Relaxed surfaces of Ge3Br2I4 (C2/m)

Miller indices refer to the conventional cell with roughly a = 7.2 Å, b = 12.5 Å, c = 6.8 Å, beta = 90.3°. A slab's termination, or an adsorbate's site, needn't be the most stable one. Unless it was free, the lattice is the bulk crystal's, which may come from another functional.

A (001) slab (4 Br, 6 Ge and 8 I atoms), relaxed in r2SCAN+D4:
18
Lattice="7.2061 0 0 3.6049 6.2395 0 0 0 24.745" pbc="T T F"
I 2.435 4.042 7.118
I 6.093 6.153 7.118
Br 6.086 1.941 7.387
Ge 3.691 1.98 8.911
Ge 7.25 4.034 8.911
Ge 3.673 6.122 8.904
Br 4.857 4.07 10.453
I 1.282 1.955 10.689
I 8.477 6.108 10.689
I 2.544 3.902 14.056
I 6.16 5.989 14.056
Br 6.175 1.787 14.292
Ge 3.781 1.823 15.834
Ge 7.34 3.877 15.834
Ge 3.758 5.974 15.841
Br 4.946 3.916 17.358
I 1.39 1.815 17.627
I 8.544 5.944 17.627

A (24-1) slab (12 Br, 18 Ge and 24 I atoms), relaxed in r2SCAN+D4:
54
Lattice="9.9299 0 0 -2.9288 14.0735 0 0 0 27.2884" pbc="T T F"
Br 6.594 11.525 7.196
I 2.517 10.354 7.391
Ge -0.286 10.957 7.467
I 6.925 0.365 7.795
Ge 6.753 13.85 8.02
I 0.134 13.549 8.259
I 4.489 3.573 8.476
Ge 7.248 3.025 8.785
Br 0.44 2.809 9.118
Br 2.05 6.901 9.329
Ge 4.764 6.243 9.559
I 7.816 6.106 9.683
I -0.775 9.919 9.929
Ge 2.325 9.334 10.016
I 5.17 9.259 10.413
I 6.584 13.218 10.709
Br 7.096 2.39 11.209
Ge -0.111 12.838 11.159
Br 2.435 12.419 11.396
Ge 0.174 2.036 11.47
I 3.044 1.518 11.862
I 4.432 5.459 12.156
Ge 7.704 5.287 12.379
I 0.518 4.836 12.617
Ge 4.779 8.323 13.214
I 1.957 8.634 13.203
Br 7.805 7.727 13.406
Br -0.641 12.023 13.882
I 5.207 11.116 14.085
Ge 2.385 11.427 14.074
I 9.575 0.841 14.671
Ge 2.388 0.39 14.91
I 5.661 0.217 15.132
I 7.049 4.158 15.426
Ge -0.012 3.64 15.818
Br 4.729 7.331 15.893
Br 2.996 3.287 16.08
Ge 7.275 6.912 16.129
I 0.58 6.532 16.579
I 1.994 10.491 16.875
Ge 4.839 10.416 17.273
I -1.991 9.831 17.359
I -0.652 13.644 17.605
Ge 2.4 13.507 17.729
Br 5.114 12.849 17.96
Br -0.277 2.867 18.17
Ge 2.845 2.652 18.503
I 5.604 2.103 18.813
I 7.03 6.201 19.029
Ge 0.411 5.9 19.268
I 3.168 5.312 19.493
Ge 7.45 8.793 19.821
I 4.647 9.396 19.897
Br 0.57 8.225 20.093

A (24-1) slab (18 Br, 27 Ge and 36 I atoms), relaxed in r2SCAN+D4:
81
Lattice="9.9299 0 0 -2.9288 14.0735 0 0 0 33.9556" pbc="T T F"
Br 6.499 11.401 7.239
I 2.478 10.226 7.364
Ge -0.275 10.819 7.419
I 6.877 0.248 7.859
Ge 6.714 13.716 8.011
I 0.074 13.429 8.102
I 4.479 3.51 8.474
Ge 7.25 2.914 8.802
Br 0.398 2.715 9.115
Br 1.959 6.815 9.417
Ge 4.828 6.133 9.53
I 7.751 6.02 9.619
I -0.772 9.843 9.937
Ge 2.243 9.224 10.047
I 5.151 9.231 10.457
I 6.594 13.131 10.745
Ge -0.138 12.721 11.145
Br 7.082 2.322 11.231
Br 2.447 12.35 11.337
Ge 0.133 1.897 11.46
I 3.011 1.451 11.812
I 4.481 5.39 12.155
Ge 7.54 5.295 12.445
I 0.487 4.74 12.71
I 1.939 8.61 13.135
Ge 4.79 8.385 13.162
Br 7.77 7.706 13.304
Br -0.503 11.854 13.681
Ge 2.213 11.476 13.937
I 5.255 11.079 14.11
I 9.615 0.946 14.675
Ge 2.552 0.709 14.887
I 5.652 0.188 14.979
I 7.071 4.14 15.265
Ge 0.001 3.758 15.403
Br 2.931 3.177 15.621
Br 4.699 7.519 16.08
Ge 7.39 7.02 16.299
I 0.514 6.605 16.401
I 1.947 10.534 16.834
Ge 4.917 10.171 16.978
I 7.886 9.807 17.121
I -0.61 13.736 17.555
Ge 2.443 13.321 17.657
Br 5.135 12.822 17.875
Br -0.098 3.091 18.334
Ge 2.831 2.51 18.553
I 5.691 2.128 18.691
I 7.11 6.08 18.977
Ge 0.281 5.559 19.069
I 3.147 5.321 19.28
I 4.579 9.262 19.846
Ge 7.62 8.865 20.019
Br 0.407 8.487 20.275
Br 2.064 12.635 20.652
I -2.035 11.732 20.821
Ge 5.044 11.956 20.793
I 2.345 1.528 21.245
Ge 5.223 0.973 21.511
I 8.281 0.878 21.801
I -0.178 4.817 22.144
Ge 2.699 4.37 22.495
Br 7.387 7.992 22.619
Br 5.68 3.946 22.725
Ge 0.042 7.62 22.81
I 3.239 7.21 23.21
I 4.683 11.11 23.499
Ge 7.591 11.117 23.908
I 0.675 10.498 24.019
I 5.011 0.248 24.336
Ge 7.934 0.135 24.426
Br -2.055 13.526 24.538
Br 2.434 3.553 24.84
Ge 5.512 3.354 25.154
I 8.284 2.758 25.481
Ge 3.119 6.626 25.945
I -0.17 6.912 25.853
I 5.885 6.02 26.096
Ge 0.179 9.522 26.536
I 7.355 10.115 26.592
Br 3.334 8.941 26.717

A (130) slab (8 Br, 12 Ge and 16 I atoms), relaxed in r2SCAN+D4:
36
Lattice="6.9091 0 0 0.2301 12.4769 0 0 0 27.4926" pbc="T T F"
I 5.486 12.407 6.989
I 5.055 8.315 7.096
Br 5.281 4.366 7.156
Ge 6.655 6.173 8.106
Ge 6.834 10.266 8.222
Ge 6.896 1.933 8.321
I 1.835 0.009 9.365
I 1.915 4.147 9.513
Br 1.928 8.28 9.666
Br 5.63 10.389 10.398
I 5.31 2.056 10.53
I 5.41 6.23 10.612
Ge 0.33 4.224 11.732
Ge 0.61 8.398 11.742
Ge 0.483 0.042 11.935
Br 1.898 1.891 12.961
I 2.322 10.41 12.986
I 2.042 6.215 13.068
I 5.327 0.007 14.425
Br 5.471 4.331 14.531
I 5.277 8.289 14.507
Ge 6.886 6.181 15.558
Ge 0.13 1.998 15.761
Ge 6.99 10.301 15.751
I 2.189 12.469 16.88
I 2.059 4.166 16.963
Br 1.97 8.31 17.095
Br 5.671 10.419 17.826
I 5.455 2.075 17.979
I 5.534 6.213 18.127
Ge 0.473 4.289 19.172
Ge 0.765 8.433 19.271
Ge 0.715 0.049 19.386
Br 2.088 1.857 20.337
I 2.544 10.384 20.397
I 2.113 6.292 20.504

A (130) slab (12 Br, 18 Ge and 24 I atoms), relaxed in r2SCAN+D4:
54
Lattice="6.9091 0 0 0.2301 12.4769 0 0 0 34.6982" pbc="T T F"
I 5.458 12.394 6.948
I 5.03 8.312 7.047
Br 5.25 4.358 7.098
Ge 6.624 6.163 8.039
Ge 6.806 10.268 8.19
Ge 6.88 1.91 8.288
I 2.021 12.47 9.331
I 1.891 4.128 9.455
Br 1.913 8.278 9.618
Br 5.591 10.389 10.369
I 5.283 2.033 10.504
I 5.376 6.211 10.545
Ge 0.302 4.222 11.678
Ge 0.575 8.37 11.686
Ge 0.358 0.032 11.913
Br 1.813 1.885 12.942
I 2.031 6.199 13.015
I 2.236 10.391 12.975
I 5.555 12.468 14.33
Br 5.48 4.31 14.435
I 5.318 8.316 14.451
Ge 6.927 6.16 15.464
Ge 0.175 2.024 15.619
Ge 0.194 10.295 15.641
I 1.964 0.017 16.687
I 2.02 4.13 16.798
Br 1.92 8.309 16.856
Br 5.756 10.386 17.842
I 5.426 2.088 17.9
I 5.481 6.201 18.011
Ge 0.361 4.195 19.079
Ge 0.573 8.4 19.057
Ge 0.519 0.058 19.234
I 2.358 10.38 20.247
Br 1.966 1.909 20.264
I 2.121 6.227 20.369
I 5.415 0.019 21.684
I 5.44 8.305 21.723
Br 5.633 4.334 21.756
Ge 0.179 6.186 22.785
Ge 0.235 1.997 23.02
Ge 0.192 10.325 23.012
I 2.07 0.007 24.153
I 2.163 4.186 24.194
Br 2.085 8.307 24.329
Br 5.763 10.417 25.08
I 5.554 2.09 25.243
I 5.655 6.225 25.367
Ge 0.566 4.309 26.41
Ge 0.87 8.427 26.509
Ge 0.822 0.056 26.66
Br 2.196 1.86 27.6
I 2.646 10.384 27.651
I 2.218 6.301 27.75

A (13-3) slab (12 Br, 18 Ge and 24 I atoms), relaxed in r2SCAN+D4:
54
Lattice="12.479 0 0 6.1155 12.8897 0 0 0 25.6565" pbc="T T F"
I 6.316 4.227 7.038
I 2.238 4.392 7.065
Br 10.516 4.407 7.217
Ge 4.454 2.318 8.025
Ge 12.718 1.988 8.13
Ge 8.544 2.144 8.16
I 6.452 0.337 8.726
Br 2.048 0.423 8.711
I 10.583 0.268 8.878
I 8.434 7.427 8.897
I 12.602 7.361 8.951
Br 4.448 7.214 9.12
Ge 10.481 5.421 9.481
Ge 14.636 5.34 9.644
Ge 6.342 5.566 9.721
Br 8.492 3.285 10.393
I 4.344 3.32 10.583
I 12.679 3.34 10.586
I 6.307 10.354 11.016
I 14.679 10.419 11.07
Br 10.468 10.352 11.248
Ge 4.35 8.446 11.921
Ge 12.683 8.205 11.999
Ge 8.566 8.415 12.015
I 6.395 6.406 12.644
Br 14.544 6.543 12.579
I 10.545 6.431 12.787
I 2.323 0.53 12.869
I 6.472 0.554 13.012
Br 10.803 0.418 13.077
Ge 10.417 11.436 13.641
Ge 14.633 11.404 13.735
Ge 6.3 11.645 13.657
Br 8.515 9.499 14.409
I 16.783 9.432 14.587
I 12.676 9.496 14.641
I 8.524 3.64 15.074
I 12.668 3.621 15.07
Br 4.376 3.676 15.263
Ge 6.525 1.395 15.936
Ge 10.71 1.62 16.013
Ge 2.387 1.539 16.175
Br 14.535 12.636 16.536
I 6.381 12.489 16.706
I 14.764 6.693 16.779
I 10.549 12.423 16.76
Br 10.82 6.538 16.946
I 6.416 6.624 16.93
Ge 4.324 4.817 17.497
Ge 12.629 4.972 17.527
Ge 8.414 4.643 17.631
Br 2.352 2.553 18.44
I 10.629 2.568 18.592
I 6.552 2.733 18.618

A (13-1) slab (8 Br, 12 Ge and 16 I atoms), relaxed in r2SCAN+D4:
36
Lattice="9.9299 0 0 2.2473 9.8338 0 0 0 24.4689" pbc="T T F"
I 4.646 3.642 6.989
I 7.056 0.315 7.074
Br 1.954 7.17 7.054
Ge 7.378 3.124 7.442
Ge 4.996 6.47 7.425
Ge 12.081 9.603 7.356
I 7.842 6.341 7.579
I 5.381 9.633 7.724
Br 10.509 3.087 7.849
Br 7.189 3.045 9.936
I 4.543 6.271 10.108
I 11.951 9.58 10.157
Ge 10.2 2.941 10.3
Ge 4.94 9.372 10.406
Ge 7.705 6.227 10.516
I 10.512 5.779 10.802
I 3.098 2.412 10.92
Br 7.894 8.74 10.87
I 6.995 5.629 13.549
Br 4.446 9.135 13.599
I 9.511 2.262 13.666
Ge 2.388 1.814 13.953
Ge 7.4 8.503 14.063
Ge 9.823 5.1 14.169
I 10.319 8.295 14.312
I 5.55 1.77 14.361
Br 2.904 4.996 14.533
Br 9.513 4.954 16.62
I 6.959 8.242 16.745
I 2.251 1.7 16.89
Ge 5.097 1.571 17.044
Ge 2.715 4.917 17.027
Ge 10.189 8.272 17.113
Br 8.139 0.871 17.415
I 3.036 7.726 17.395
I 5.447 4.399 17.48

A (13-1) slab (12 Br, 18 Ge and 24 I atoms), relaxed in r2SCAN+D4:
54
Lattice="9.9299 0 0 2.2473 9.8338 0 0 0 30.83" pbc="T T F"
I 4.565 3.548 7.03
I 6.962 0.234 7.128
Br 1.843 7.076 7.117
Ge 11.984 9.508 7.37
Ge 7.292 3.052 7.475
Ge 4.938 6.387 7.451
I 7.748 6.245 7.584
I 5.289 9.525 7.694
Br 10.417 3.004 7.839
Br 7.134 2.992 9.989
I 4.499 6.209 10.162
I 11.884 9.515 10.178
Ge 10.127 2.812 10.294
Ge 4.892 9.304 10.403
Ge 7.561 6.124 10.601
I 3.056 2.34 10.812
I 10.444 5.678 10.852
Br 7.783 8.679 10.858
I 7.041 5.688 13.521
Br 4.544 9.167 13.541
I 9.627 2.385 13.654
Ge 2.53 1.872 13.833
Ge 10.098 5.227 13.93
Ge 7.506 8.585 13.907
I 10.377 8.356 14.036
I 5.63 1.777 14.117
Br 2.862 5.001 14.176
Br 9.9 5.123 16.654
I 7.132 8.346 16.713
I 2.385 1.767 16.794
Ge 5.256 1.538 16.923
Ge 2.664 4.897 16.9
Ge 10.232 8.252 16.997
I 3.135 7.738 17.176
Br 8.218 0.957 17.289
I 5.721 4.436 17.309
Br 4.979 1.444 19.972
I 2.318 4.445 19.978
I 9.707 7.784 20.017
Ge 5.201 4 20.229
Ge 7.87 0.819 20.427
Ge 2.635 7.311 20.536
I 0.878 0.608 20.652
I 8.263 3.915 20.668
Br 5.629 7.131 20.841
Br 2.345 7.12 22.991
I 7.473 0.599 23.136
I 5.014 3.879 23.246
Ge 7.824 3.736 23.379
Ge 5.47 7.071 23.355
Ge 0.778 0.615 23.46
I 3.553 0.056 23.702
Br 0.989 3.048 23.713
I 8.197 6.576 23.8

A (131) slab (8 Br, 12 Ge and 16 I atoms), relaxed in r2SCAN+D4:
36
Lattice="9.875 0 0 2.1524 9.8025 0 0 0 27.6988" pbc="T T F"
I 7.564 3.354 7.003
I 2.17 9.781 7.082
Br 4.869 6.239 7.154
Ge 5.401 4.329 8.597
Ge 7.974 1.129 8.758
Ge 2.674 7.593 8.938
Br 9.61 2.339 10.217
I 4.657 8.984 10.209
I 7.162 5.711 10.276
I 10.431 8.311 10.718
I 3.095 5.074 10.842
Br 5.764 1.849 10.984
Ge 5.036 6.54 12.127
Ge 7.479 3.125 12.228
Ge 0.299 0.016 12.415
I 2.536 1.858 13.6
I 9.909 5.256 13.588
Br 7.276 8.192 13.728
Br 3.021 7.879 13.97
I 8.11 1.012 14.111
I 5.608 4.41 14.098
Ge 7.845 6.252 15.284
Ge 10.54 3.143 15.471
Ge 5.26 9.53 15.572
Br 2.38 4.419 16.715
I 5.05 1.194 16.857
I 9.741 7.759 16.981
I 0.982 0.557 17.423
Br 8.409 3.929 17.482
I 5.64 7.087 17.489
Ge 7.622 8.477 18.761
Ge 10.045 5.139 18.941
Ge 2.743 1.939 19.102
Br 3.275 0.029 20.545
I 8.126 6.289 20.617
I 10.455 2.914 20.696

A (131) slab (12 Br, 18 Ge and 24 I atoms), relaxed in r2SCAN+D4:
54
Lattice="9.875 0 0 2.1524 9.8025 0 0 0 34.1157" pbc="T T F"
I 7.536 3.331 6.986
Br 4.843 6.225 7.129
I 12.006 9.771 7.062
Ge 5.37 4.322 8.574
Ge 7.947 1.107 8.74
Ge 2.631 7.575 8.94
Br 9.592 2.322 10.206
I 7.143 5.713 10.236
I 4.626 8.989 10.195
I 10.413 8.305 10.707
I 3.073 5.083 10.814
Br 5.738 1.838 10.97
Ge 5.031 6.552 12.106
Ge 7.446 3.153 12.178
Ge 0.35 0.063 12.355
I 2.487 1.841 13.546
I 9.894 5.182 13.581
Br 7.248 8.171 13.651
Br 3.056 7.891 13.935
I 8.147 1.071 14.095
I 5.558 4.417 14.063
Ge 7.795 6.236 15.244
Ge 10.371 3.027 15.463
Ge 5.175 9.452 15.498
I 5.068 1.193 16.749
Br 2.306 4.398 16.799
I 9.762 7.786 16.816
I 0.956 0.513 17.299
Br 8.412 3.901 17.317
I 5.65 7.106 17.366
Ge 7.696 8.65 18.617
Ge 10.222 5.272 18.653
Ge 2.924 2.063 18.872
I 2.572 7.228 20.021
I 5.16 3.882 20.053
Br 7.662 0.408 20.181
Br 3.47 0.128 20.465
I 0.825 3.117 20.535
I 8.232 6.458 20.57
Ge 10.368 8.236 21.761
Ge 3.272 5.146 21.937
Ge 5.688 1.747 22.01
Br 4.98 6.461 23.146
I 7.646 3.216 23.301
I 2.458 9.796 23.408
I 3.576 2.586 23.879
Br 11.001 5.977 23.909
I 8.245 9.112 23.92
Ge 8.088 0.723 25.176
Ge 2.771 7.191 25.375
Ge 5.349 3.977 25.541
Br 5.875 2.074 26.987
I 3.183 4.968 27.13
I 10.74 8.33 27.053

A (331) slab (18 Br, 27 Ge and 36 I atoms), relaxed in r2SCAN+D4:
81
Lattice="7.2061 0 0 3.3805 21.5344 0 0 0 31.2974" pbc="T T F"
I 8.102 17.957 6.893
I 1.074 3.202 7.013
Br 4.579 10.512 7.286
Ge 3.465 4.945 7.599
Ge 3.207 19.351 7.585
Ge 7.24 12.223 7.721
I 5.984 6.579 7.899
I 2.271 13.794 7.937
Br 5.781 21.035 8.283
Br 4.347 17.415 8.682
I 4.648 2.805 8.904
I 8.228 9.931 8.946
Ge 7.107 4.446 9.204
Ge 3.578 11.467 9.307
Ge 6.807 19.058 9.305
Br 2.413 6.025 9.586
I 5.984 13.287 9.943
I 9.351 20.497 9.901
I 4.693 9.296 11.114
I 8.189 16.405 11.109
Br 1.045 2.149 11.357
Ge 7.048 10.91 11.724
Ge 3.171 18.027 11.66
Ge 3.649 3.919 11.753
I 5.873 5.519 12.097
Br 2.22 12.475 12.219
I 5.818 19.863 12.187
I 4.675 1.604 12.983
I 4.553 15.836 13.089
Br 8.149 8.92 13.19
Ge 7.198 3.014 13.469
Ge 3.328 10.58 13.599
Ge 6.948 17.705 13.559
Br 9.38 19.087 13.81
I 5.827 12.119 14.084
I 2.366 4.962 14.177
I 0.95 0.87 15.167
I 4.689 8.104 15.193
Br 8.377 15.421 15.167
Ge 7.063 9.831 15.649
Ge 3.252 16.739 15.55
Ge 3.667 2.922 15.747
Br 5.748 4.24 16.131
I 2.23 11.557 16.104
I 5.969 18.791 16.13
I 4.554 14.699 17.121
I 8.299 7.542 17.213
Br 4.746 0.574 17.488
Ge 7.177 1.956 17.739
Ge 3.591 9.081 17.699
Ge 6.927 16.647 17.828
Br 5.977 10.742 18.107
I 2.367 3.825 18.209
I 9.451 18.057 18.315
Br 4.7 7.186 19.078
I 4.482 21.332 19.11
I 8.253 14.142 19.2
Ge 3.27 15.742 19.544
Ge 3.748 1.634 19.638
Ge 7.078 8.751 19.573
Br 5.874 17.512 19.941
I 5.937 3.257 20.188
I 2.227 10.365 20.183
I 8.141 6.374 21.355
I 8.155 20.698 21.396
Br 4.507 13.636 21.712
Ge 0.112 0.603 21.992
Ge 3.342 8.194 21.991
Ge 7.019 15.215 22.093
I 5.897 9.73 22.352
I 9.478 16.856 22.393
Br 2.573 2.246 22.615
Br 4.519 20.161 23.014
I 4.648 5.867 23.361
I 8.142 13.082 23.398
Ge 6.885 7.438 23.576
Ge 3.713 0.31 23.712
Ge 3.454 14.716 23.699
Br 2.34 9.149 24.011
I 5.846 16.459 24.285
I 6.024 1.705 24.404

A (311) slab (12 Br, 18 Ge and 24 I atoms), relaxed in r2SCAN+D4:
54
Lattice="9.9299 0 0 -3.0916 13.9279 0 0 0 27.3949" pbc="T T F"
I 4.064 7.043 7.023
Ge 6.811 6.722 7.379
Br 0.09 6.212 7.671
I 1.397 10.355 7.802
I 7.376 9.32 8.005
Ge 4.22 9.772 8.138
Br -0.933 13.425 8.734
Ge 1.626 12.928 8.869
I 4.923 12.66 8.97
I -0.439 2.526 9.164
Ge 2.26 2.098 9.597
Ge -0.155 5.336 9.93
I 6.619 5.752 9.936
Br 5.399 1.886 10.06
I 2.697 5.094 10.479
Br 4.048 9.03 10.512
Ge 7.195 8.643 11.133
I 0.012 8.306 11.282
I 1.526 12.097 11.491
Ge 4.667 11.822 11.627
Br 7.319 11.237 11.879
I 2.018 1.356 12.238
Ge 5.172 1.081 12.411
I 8.046 0.542 12.678
Ge 2.293 4.275 13.273
Br -0.32 4.511 13.256
I 5.495 3.764 13.608
I 6.616 7.602 13.787
Br 2.501 6.856 14.139
Ge -0.112 7.092 14.122
I 4.065 10.825 14.717
Ge 6.939 10.285 14.984
I 0.163 10.01 15.157
Br 4.792 0.13 15.516
Ge 4.352 13.472 15.768
I -2.437 13.197 15.904
I 2.169 3.06 16.113
Ge 4.916 2.724 16.262
Br 8.063 2.337 16.883
I -0.516 6.273 16.916
Br 6.711 9.48 17.334
I 5.492 5.614 17.459
Ge 2.336 6.031 17.465
Ge -0.079 9.269 17.798
I 2.62 8.841 18.231
I 4.096 12.635 18.425
Ge -2.537 12.366 18.526
Br 0.023 11.869 18.661
Ge 7.891 1.595 19.257
I 4.735 2.047 19.39
I 0.784 1.012 19.593
Br 2.091 5.155 19.724
Ge 5.299 4.645 20.016
I 8.046 4.323 20.372

A (311) slab (18 Br, 27 Ge and 36 I atoms), relaxed in r2SCAN+D4:
81
Lattice="9.9299 0 0 -3.0916 13.9279 0 0 0 34.1318" pbc="T T F"
I 4.048 7.035 7.033
Ge 6.801 6.712 7.379
Br 0.066 6.171 7.668
I 1.4 10.314 7.794
I 7.375 9.311 8.041
Ge 4.199 9.753 8.157
Br -0.963 13.407 8.767
Ge 1.637 12.906 8.885
I 4.878 12.632 8.987
I -0.48 2.476 9.156
Ge 2.219 2.042 9.592
Ge -0.191 5.286 9.927
I 6.583 5.717 9.912
Br 5.343 1.838 10.023
I 2.65 5.089 10.513
Br 4.042 9.016 10.552
Ge 7.187 8.616 11.127
I 0.012 8.245 11.263
I 1.511 12.034 11.481
Ge 4.562 11.761 11.656
Br 7.29 11.177 11.935
I 1.956 1.321 12.245
Ge 5.108 1.105 12.419
I 7.97 0.521 12.687
Br -0.392 4.493 13.232
Ge 2.195 4.208 13.266
I 5.436 3.736 13.498
I 6.697 7.527 13.792
Ge -0.28 7.164 14.086
Br 2.527 6.766 14.352
I 4.028 10.778 14.655
I 0.063 10.009 14.989
Ge 7.063 10.383 14.968
Br 4.77 0.061 15.433
Ge 4.281 13.444 15.601
I -2.465 13.176 15.742
I 2.053 3.077 16.144
Ge 4.946 2.733 16.287
Br 7.823 2.32 16.724
I -0.623 6.268 16.906
Ge 2.344 5.923 17.066
I 5.311 5.579 17.226
Br 6.795 9.527 17.407
Ge -0.258 9.114 17.845
I 2.635 8.77 17.988
I 4.061 12.599 18.389
Ge -2.685 12.331 18.531
Br -0.082 11.786 18.699
I 4.625 1.838 19.143
Ge 7.555 1.464 19.164
I 0.66 1.069 19.477
Br 2.161 5.081 19.78
Ge 4.967 4.683 20.046
I 7.92 4.319 20.34
I -0.749 8.111 20.633
Br 5.08 7.354 20.9
Ge 2.492 7.639 20.866
I 6.647 11.326 21.445
Ge -0.42 10.742 21.713
I 2.731 10.526 21.886
Br 7.328 0.67 22.197
Ge 0.125 0.086 22.476
I 0.085 13.741 22.651
I 4.675 3.602 22.869
Ge 7.431 3.231 23.005
Br 0.646 2.831 23.58
I 2.037 6.758 23.619
Br -0.655 10.009 24.109
I 8.034 6.13 24.22
Ge 4.879 6.561 24.204
Ge 2.469 9.805 24.54
I 5.167 9.371 24.976
I 6.648 13.143 25.145
Ge -0.041 12.869 25.247
Br 2.559 12.368 25.365
Ge 0.489 2.094 25.975
I 7.242 2.536 26.09
I 3.287 1.533 26.338
Br 4.622 5.676 26.464
Ge 7.816 5.134 26.753
I 0.639 4.812 27.099

A (132) slab (10 Br, 15 Ge and 20 I atoms), relaxed in r2SCAN+D4:
45
Lattice="9.9299 0 0 0.1629 12.478 0 0 0 28.5608" pbc="T T F"
I 6.423 8.51 6.897
I 6.63 0.09 7.075
Br 6.637 4.593 7.116
Ge 6.873 6.405 8.719
Ge 6.889 10.506 8.953
Ge 6.934 2.083 9.166
I 4.2 2.254 9.518
I 4.177 6.416 9.563
Br 4.462 10.636 9.601
I 7.44 0.221 11.168
I 7.36 4.359 11.356
Br 7.211 8.557 11.461
Ge 4.65 4.449 11.69
Ge 4.77 8.595 11.811
Ge 4.338 0.299 11.913
I 1.513 0.258 12.048
I 1.343 8.553 12.193
Br 1.503 4.381 12.44
Br 4.633 2.182 13.725
I 4.826 6.474 13.83
I 4.836 10.651 13.939
Ge 1.807 2.47 14.288
Ge 1.825 6.468 14.28
Ge 1.843 10.466 14.273
I 8.744 2.284 14.622
I 8.754 6.461 14.731
Br 8.947 10.753 14.836
Br 2.147 8.555 16.121
I 2.307 4.382 16.368
I 1.974 0.199 16.513
Ge 9.079 0.159 16.648
Ge 8.81 4.34 16.75
Ge 8.931 8.486 16.87
Br 6.369 4.379 17.1
I 6.22 8.576 17.205
I 5.977 0.236 17.393
Br 9.118 2.299 18.96
I 9.403 6.519 18.998
I 9.38 10.682 19.043
Ge 6.646 10.853 19.394
Ge 6.691 2.43 19.608
Ge 6.707 6.53 19.841
Br 6.943 8.342 21.445
I 6.787 0.367 21.486
I 7.157 4.425 21.664

A (132) slab (14 Br, 21 Ge and 28 I atoms), relaxed in r2SCAN+D4:
63
Lattice="9.9299 0 0 0.1629 12.478 0 0 0 33.574" pbc="T T F"
I 6.466 8.491 6.915
I 6.648 0.064 7.095
Br 6.683 4.559 7.141
Ge 6.89 6.37 8.757
Ge 6.903 10.47 8.96
Ge 6.928 2.071 9.186
I 4.2 2.238 9.511
I 4.189 6.385 9.548
Br 4.474 10.599 9.604
I 7.404 0.211 11.22
I 7.347 4.344 11.362
Br 7.218 8.516 11.468
Ge 4.631 4.428 11.684
Ge 4.782 8.587 11.826
Ge 4.39 0.269 11.927
I 1.481 0.268 12.064
I 1.31 8.548 12.143
Br 1.469 4.519 12.329
Br 4.662 2.153 13.709
I 4.789 6.438 13.846
I 4.881 10.628 13.914
Ge 1.734 6.409 14.065
Ge 1.753 2.303 14.304
Ge 1.741 10.497 14.273
I 8.784 2.324 14.645
I 8.734 6.449 14.726
Br 9.003 10.727 14.802
Br 2.023 8.656 16.207
I 2.104 0.274 16.355
I 2.171 4.374 16.368
Ge 9.086 0.261 16.787
Ge 9.142 4.425 16.787
Ge 9.192 8.576 16.787
I 6.138 0.248 17.219
I 6.233 8.627 17.206
Br 6.381 4.345 17.367
Br 9.331 2.274 18.772
I 9.6 6.552 18.848
I 9.55 10.677 18.929
Ge 6.663 2.504 19.301
Ge 6.651 10.697 19.27
Ge 6.67 6.592 19.509
I 3.523 2.373 19.66
I 3.615 6.563 19.728
Br 3.742 10.848 19.865
Br 6.935 8.482 21.245
I 7.094 4.453 21.431
I 6.76 0.255 21.51
Ge 3.851 0.254 21.647
Ge 3.622 4.414 21.748
Ge 3.773 8.572 21.89
Br 1.186 4.484 22.106
I 1.057 8.656 22.212
I 0.837 0.312 22.354
Br 3.93 2.401 23.97
I 4.215 6.616 24.026
I 4.204 10.762 24.063
Ge 1.476 10.93 24.388
Ge 1.501 2.531 24.614
Ge 1.514 6.631 24.817
Br 1.721 8.442 26.433
I 1.593 0.459 26.478
I 1.938 4.51 26.659

A (151) slab (12 Br, 18 Ge and 24 I atoms), relaxed in r2SCAN+D4:
54
Lattice="9.875 0 0 -2.9959 14.0593 0 0 0 29.6118" pbc="T T F"
I 7.369 0.889 7.042
Br 4.673 3.749 7.971
I 2.12 6.877 8.501
Ge 4.866 12.136 8.575
Ge 5.44 1.366 8.876
I -0.408 10.095 9.276
I 5.303 9.385 9.623
Ge 2.791 4.387 9.733
Br 6.672 13.187 9.957
Br 2.974 12.549 10.142
Ge 0.213 7.601 10.514
I 7.17 2.448 10.754
Ge 7.355 10.412 11.172
I 3.095 1.533 11.275
I 4.591 5.548 11.455
I 0.423 4.739 11.983
Br 1.848 8.6 12.141
Ge 4.754 13.747 12.39
Br 7.811 8.196 12.526
Ge 4.974 2.751 12.816
I -0.445 11.932 13.263
Ge 2.381 5.781 13.64
I 5.223 11.225 13.584
I -0.063 1.058 13.827
I 5.637 0.231 14.214
Ge -0.1 9.308 14.346
Br 3.013 3.543 14.785
Br 7.284 4.049 14.826
Ge -2.474 12.344 15.266
I 4.66 7.362 15.398
I 0.484 6.534 15.785
Ge 7.915 1.811 15.972
I 2.077 10.426 16.028
I 7.746 9.719 16.349
Ge 5.323 4.841 16.795
Br -0.511 13.456 17.086
Ge 2.547 7.905 17.222
Br 5.453 13.052 17.471
I -0.001 2.853 17.628
I 5.705 2.044 18.157
I 7.202 6.06 18.337
Ge -0.055 11.239 18.44
I 3.126 5.145 18.858
Ge -2.787 14.051 19.097
Br 4.327 9.103 19.47
Br 0.629 8.465 19.655
Ge 7.505 3.205 19.879
I 1.998 12.267 19.989
I -2.166 11.557 20.336
Ge 4.856 6.226 20.736
Ge 2.434 9.516 21.037
I 8.177 0.715 21.111
Br 5.623 3.844 21.641
I 2.928 6.704 22.57
